Relaxed crystal structures

Tm2Pt2O7 (Fd-3m), relaxed in r2SCAN+rVV10:
{"group": "Fd-3m", "origin": 2, "cell": {"a": 10.063}, "sites": [["Tm", "16c", 0, 0, 0], ["Pt", "16d", 0.5, 0.5, 0.5], ["O", "8a", 0.125, 0.125, 0.125], ["O", "48f", 0.4072, 0.125, 0.125]]}

Pb2La2O7 (Fd-3m), relaxed in r2SCAN+rVV10:
{"group": "Fd-3m", "origin": 2, "cell": {"a": 10.983}, "sites": [["La", "16c", 0, 0, 0], ["Pb", "16d", 0.5, 0.5, 0.5], ["O", "8a", 0.125, 0.125, 0.125], ["O", "48f", 0.4107, 0.125, 0.125]]}

K6Au2PbO2 (Fd-3m), relaxed in r2SCAN+rVV10:
{"group": "Fd-3m", "origin": 2, "cell": {"a": 13.392}, "sites": [["Au", "16c", 0, 0, 0], ["O", "16d", 0.5, 0.5, 0.5], ["Pb", "8a", 0.125, 0.125, 0.125], ["K", "48f", 0.4241, 0.125, 0.125]]}

K6Au2HgO2 (Fd-3m), relaxed in r2SCAN+rVV10:
{"group": "Fd-3m", "origin": 2, "cell": {"a": 13.405}, "sites": [["Au", "16c", 0, 0, 0], ["O", "16d", 0.5, 0.5, 0.5], ["Hg", "8a", 0.125, 0.125, 0.125], ["K", "48f", 0.4227, 0.125, 0.125]]}

La2Te2O7 (Fd-3m), relaxed in r2SCAN+rVV10:
{"group": "Fd-3m", "origin": 2, "cell": {"a": 10.993}, "sites": [["La", "16c", 0, 0, 0], ["Te", "16d", 0.5, 0.5, 0.5], ["O", "8a", 0.125, 0.125, 0.125], ["O", "48f", 0.4103, 0.125, 0.125]]}

Mg7Si2As2 (Fd-3m), relaxed in r2SCAN+rVV10:
{"group": "Fd-3m", "origin": 2, "cell": {"a": 12.475}, "sites": [["Si", "16c", 0, 0, 0], ["As", "16d", 0.5, 0.5, 0.5], ["Mg", "8a", 0.125, 0.125, 0.125], ["Mg", "48f", 0.3854, 0.125, 0.125]]}

Li6CdTe4 (Fd-3m), relaxed in r2SCAN+rVV10:
{"group": "Fd-3m", "origin": 2, "cell": {"a": 13.169}, "sites": [["Te", "16c", 0, 0, 0], ["Te", "16d", 0.5, 0.5, 0.5], ["Cd", "8a", 0.125, 0.125, 0.125], ["Li", "48f", 0.402, 0.125, 0.125]]}

Li6MgTe4 (Fd-3m), relaxed in r2SCAN+rVV10:
{"group": "Fd-3m", "origin": 2, "cell": {"a": 13.082}, "sites": [["Te", "16c", 0, 0, 0], ["Te", "16d", 0.5, 0.5, 0.5], ["Mg", "8a", 0.125, 0.125, 0.125], ["Li", "48f", 0.4012, 0.125, 0.125]]}

Ca7Si2As2 (Fd-3m), relaxed in r2SCAN+rVV10:
{"group": "Fd-3m", "origin": 2, "cell": {"a": 14.003}, "sites": [["Si", "16c", 0, 0, 0], ["As", "16d", 0.5, 0.5, 0.5], ["Ca", "8a", 0.125, 0.125, 0.125], ["Ca", "48f", 0.3903, 0.125, 0.125]]}

Bi2Th2O7 (Fd-3m), relaxed in r2SCAN:
{"group": "Fd-3m", "origin": 2, "cell": {"a": 11.147}, "sites": [["Th", "16c", 0, 0, 0], ["Bi", "16d", 0.5, 0.5, 0.5], ["O", "8a", 0.125, 0.125, 0.125], ["O", "48f", 0.3816, 0.125, 0.125]]}

La2Po2O7 (Fd-3m), relaxed in r2SCAN:
{"group": "Fd-3m", "origin": 2, "cell": {"a": 11.197}, "sites": [["La", "16c", 0, 0, 0], ["Po", "16d", 0.5, 0.5, 0.5], ["O", "8a", 0.125, 0.125, 0.125], ["O", "48f", 0.4059, 0.125, 0.125]]}
